Relaxed point defects in Sc4ZnSnS12Ga2 (P21)

Each is one defect in a periodic cell, named by the atoms that it adds and removes. Nearby atoms may have rearranged, and its site needn't be the most stable one. Unless it was free, the lattice is the bulk crystal's, which may come from another functional.

Sn in place of one Sc atom (Ga8S48Sc15Sn5Zn4, charge +1), relaxed in r2SCAN:
80
Lattice="-7.5024 0 10.1468 7.501 0 10.1615 -7.5017 12.4183 -0.0073" pbc="T T T"
Sc -4.743 7.663 1.531
S -6.559 7.416 3.4
S -2.812 7.424 3.37
S -2.809 2.162 3.554
S 0.95 2.165 3.574
Sc -2.765 4.799 3.632
S -6.584 10.933 4.783
Ga -4.688 2.483 4.853
Ga -0.938 2.48 4.866
Ga -2.825 8.704 5.236
S -4.691 4.713 5.294
Ga -6.559 8.69 5.269
S -0.937 4.713 5.356
Sc -8.349 11.005 6.542
Sc -4.734 11.03 6.504
S -8.449 8.388 6.572
S -4.684 8.401 6.574
S -0.952 8.395 6.577
S -0.947 1.211 6.749
S -4.687 1.216 6.77
S 2.817 1.224 6.772
S -2.824 11.244 8.348
S -6.553 11.162 8.369
S -10.325 11.256 8.357
S -6.656 4.021 8.516
S 0.848 4.009 8.514
S -2.737 4.083 8.544
Sc -6.645 1.402 8.65
Sc 0.887 1.352 8.621
Sc -2.734 1.5 8.644
Sc 4.735 1.48 8.61
Sn -4.708 3.829 9.881
Sn 2.786 3.815 9.883
Zn -8.449 3.665 10.022
Zn -0.92 3.661 10.033
S -6.543 7.548 9.985
S 0.97 7.541 9.988
S -10.319 7.647 9.953
S -2.81 7.63 9.963
S -0.944 1.343 10.31
S 6.536 1.343 10.31
S -4.687 1.449 10.328
S 2.819 1.434 10.329
Zn 0.966 9.843 10.269
Zn -6.562 9.857 10.266
Sn -10.289 10.016 10.439
Sn -2.783 10.004 10.414
Sc -8.381 7.529 11.658
Sc -0.865 7.529 11.666
Sc -4.746 7.671 11.67
S -4.751 10.279 11.748
S -8.334 10.211 11.779
S -0.828 10.215 11.755
S -12.261 10.283 11.759
S -8.443 4.944 11.923
S -0.934 4.948 11.931
S -4.681 5.037 11.953
S 2.821 5.027 11.956
S -6.562 7.412 13.545
S -2.81 7.435 13.519
S -2.822 2.182 13.717
S 0.934 2.154 13.709
Sc -6.612 4.769 13.777
Sc -2.76 4.805 13.785
Sc 0.895 4.773 13.784
S -6.543 10.944 14.944
Ga -0.945 2.485 15.016
S -10.309 10.957 14.98
S -2.858 10.978 15.044
Ga -4.684 2.515 15.051
S -4.692 4.76 15.44
Ga -6.599 8.679 15.399
Ga -2.789 8.7 15.38
S -0.932 4.717 15.509
S -4.693 8.462 16.733
Sc -8.453 11.011 16.66
Sn -4.755 11.061 16.692
S -0.935 1.213 16.898
S -6.544 11.181 18.518
S -2.748 4.08 18.691

Sn in place of one Ga atom (Ga7S48Sc16Sn5Zn4, charge -1), relaxed in r2SCAN:
80
Lattice="-7.5024 0 10.1468 7.501 0 10.1615 -7.5017 12.4183 -0.0073" pbc="T T T"
S -0.956 1.382 0.262
Sc -4.757 7.705 1.577
S -6.569 7.384 3.438
S -2.814 7.478 3.415
S -2.721 2.233 3.552
S 0.851 2.216 3.552
Sc -2.763 4.853 3.659
Ga -4.611 2.516 4.829
S -6.559 10.931 4.8
Ga -0.936 2.552 4.904
S -4.702 4.75 5.284
Ga -6.552 8.69 5.282
Ga -2.803 8.735 5.305
S -0.932 4.784 5.392
Sc -8.395 10.998 6.517
Sc -4.74 11.048 6.539
S -8.444 8.389 6.581
S -4.69 8.41 6.61
S -0.946 8.37 6.642
S -4.714 1.244 6.726
S -0.941 1.226 6.739
S 2.843 1.24 6.734
S -6.572 11.187 8.381
S -2.865 11.223 8.429
S -10.311 11.265 8.355
S -6.677 4.001 8.537
S 0.876 4.031 8.512
S -2.778 4.098 8.53
Sc 0.898 1.37 8.591
Sc -2.775 1.499 8.578
Sc -6.672 1.324 8.669
Sc 4.799 1.457 8.661
Sn -4.736 3.815 9.895
Sn 2.81 3.816 9.899
Zn -0.936 3.695 9.98
S -6.556 7.614 10.028
S 0.955 7.586 10.048
S -10.321 7.694 9.998
S -2.826 7.666 10.019
Zn -8.437 3.683 10.071
S -4.673 1.43 10.3
S -0.955 1.382 10.269
S 2.812 1.43 10.302
Zn -6.566 9.922 10.305
Zn 0.94 9.885 10.36
Sn -10.298 10.067 10.444
Sn -2.799 10.033 10.501
Sc -0.884 7.538 11.736
Sc -8.385 7.589 11.71
Sc -4.753 7.704 11.726
S -0.851 10.23 11.85
S -12.247 10.324 11.811
S -8.355 10.277 11.805
S -4.773 10.316 11.823
S -8.44 5.015 11.946
S -0.942 4.973 11.878
S -4.722 5.1 11.925
S 2.872 5.104 11.927
S -3.275 2.248 13.293
S 1.407 2.242 13.293
S -2.815 7.396 13.564
S -6.57 7.462 13.594
Sc -2.778 4.67 13.733
Sc 0.911 4.652 13.726
Sc -6.608 4.823 13.801
Sn -0.939 1.606 14.396
Ga -4.763 2.509 14.983
S -6.598 10.944 15.022
S -2.812 10.959 15.022
S -10.282 10.977 15.084
S -0.933 4.116 15.284
S -4.682 4.744 15.439
Ga -2.821 8.708 15.406
Ga -6.575 8.71 15.488
Sc -4.73 11.048 16.695
S -4.677 8.408 16.761
Sc -8.39 11.018 16.834
S -0.939 1.133 17.093
S -6.502 11.138 18.6
S -2.723 4.074 18.717

Ga in place of one Sn atom (Ga17S96Sc32Sn7Zn8, charge -1), relaxed in r2SCAN:
160
Lattice="-0.0007 12.4183 10.1541 0.0007 12.4183 -10.1541 -15.0042 0 10.1395" pbc="T T T"
S -2.808 10.971 -5.293
Ga -0.932 14.911 -5.281
Ga -2.814 8.727 -4.914
S -0.928 17.145 -4.8
S -4.685 8.399 -3.586
S -0.948 8.379 -3.577
Sc -4.739 11.023 -3.643
Sc -0.874 10.99 -3.632
S -8.445 13.635 -3.419
S -4.686 13.648 -3.387
S -0.94 13.633 -3.407
S -10.324 11.246 -1.808
S -6.563 11.168 -1.783
S -2.822 11.241 -1.802
S -6.654 16.427 -1.647
S -2.75 16.498 -1.616
Sc -6.624 13.762 -1.534
Sc -10.261 13.898 -1.545
Sc -2.755 13.887 -1.54
Sn -4.718 16.233 -0.278
S -6.542 7.563 -0.157
S -2.813 7.645 -0.183
S -2.825 20.065 -0.182
Zn -0.935 3.669 -0.131
Zn -8.442 16.093 -0.133
Zn -0.935 16.081 -0.13
S -0.955 1.356 0.147
Zn -6.559 9.876 0.121
S -8.459 13.775 0.139
S -0.966 13.771 0.153
S -12.186 13.857 0.168
S -4.688 13.853 0.174
Sn -10.287 10.015 0.257
Sn -2.761 10.022 0.272
Sn -2.81 22.442 0.274
Sc -8.378 7.545 1.519
Sc -0.846 7.56 1.516
Sc -4.736 7.686 1.53
Sc -0.891 19.975 1.524
Sc -4.782 20.11 1.522
S -8.35 10.215 1.625
S -0.826 10.228 1.635
S -12.253 10.283 1.596
S -4.742 10.292 1.6
S -0.859 22.642 1.631
S -4.777 22.716 1.605
S -8.44 4.95 1.76
S -4.677 5.035 1.788
S -0.935 4.956 1.774
S -8.447 17.382 1.762
S -0.945 17.377 1.772
S -4.687 17.455 1.79
S -10.32 7.433 3.367
S -6.557 7.425 3.399
S -2.81 7.44 3.372
S -10.321 19.847 3.369
S -6.588 19.848 3.385
S -2.826 19.859 3.371
S -6.552 2.176 3.565
S -2.813 2.191 3.569
Sc -10.268 4.814 3.614
Sc -6.608 4.787 3.616
Sc -2.753 4.823 3.628
S -14.054 14.592 3.566
S -10.323 14.597 3.57
S -6.565 14.596 3.573
S -2.828 14.612 3.569
Sc -14.094 17.213 3.609
Sc -10.264 17.239 3.608
Sc -6.635 17.218 3.608
Sc -2.774 17.242 3.629
S -14.03 10.927 4.813
S -6.603 10.926 4.819
S -6.567 23.358 4.787
Ga -8.444 2.489 4.857
Ga -4.68 2.519 4.9
S -10.309 10.942 4.87
S -2.812 10.971 4.862
Ga -12.183 14.922 4.908
Ga -8.451 14.903 4.876
Ga -4.699 14.943 4.904
Ga -0.948 14.912 4.867
Ga -2.822 8.727 5.242
Ga -10.32 21.144 5.218
S -8.438 4.723 5.342
S -12.196 4.755 5.274
S -4.69 4.761 5.282
Ga -14.052 8.697 5.277
Ga -10.317 8.703 5.257
Ga -6.573 8.697 5.286
S -12.189 17.166 5.283
S -4.705 17.185 5.279
Ga -6.562 21.118 5.255
S -8.445 17.138 5.353
S -0.938 17.146 5.352
Sc -4.757 11.023 6.514
Sc -0.892 10.992 6.521
Sc -8.397 23.409 6.509
S -8.446 8.347 6.583
S -12.188 8.361 6.579
S -4.683 8.392 6.577
S -0.947 8.386 6.57
Sc -12.189 11.001 6.586
Sc -8.441 10.969 6.593
S -12.186 20.819 6.561
S -8.447 20.807 6.56
S -8.45 13.618 6.75
S -0.94 13.635 6.742
S -12.183 13.631 6.778
S -4.686 13.648 6.769
S -14.08 11.159 8.372
S -10.319 11.151 8.434
S -6.547 11.16 8.381
S -2.822 11.242 8.352
S -14.154 4.011 8.501
S -10.254 4.076 8.527
S -14.15 16.412 8.509
S -10.252 16.428 8.539
S -6.658 16.421 8.515
S -2.751 16.497 8.538
Sc -14.121 1.348 8.614
Sc -14.121 13.738 8.621
Sc -6.631 13.741 8.626
Sc -10.257 13.77 8.644
Sc -2.757 13.887 8.612
Sn -12.217 3.825 9.876
S -10.327 7.666 9.926
Sn -12.212 16.188 9.873
Sn -4.719 16.223 9.875
S -14.052 7.568 9.976
S -6.542 7.565 9.981
Zn -8.442 16.05 10.021
S -14.054 19.983 9.989
S -10.32 20.055 9.962
Zn -13.999 9.882 10.295
Zn -6.642 9.881 10.303
S -8.438 13.749 10.32
S -12.199 13.821 10.35
S -4.678 13.848 10.333
Zn -14.075 22.296 10.268
Ga -10.295 9.922 10.384
Sc -8.443 7.627 11.61
Sc -12.19 7.753 11.621
S -8.471 10.202 11.689
S -12.145 10.28 11.659
Sc -12.254 20.092 11.676
S -12.182 5.047 11.934
S -12.183 17.444 11.93
S -14.041 7.424 13.535
S -14.068 19.843 13.545
S -14.065 14.594 13.711
S -10.322 14.603 13.709
Sc -14.114 17.206 13.762
S -14.072 10.937 14.934
S -10.313 10.974 15.005
Ga -12.19 14.931 15.043
Ga -14.063 8.697 15.404
Sc -12.241 11.021 16.654
S -12.188 13.645 16.913
S -14.064 11.17 18.519
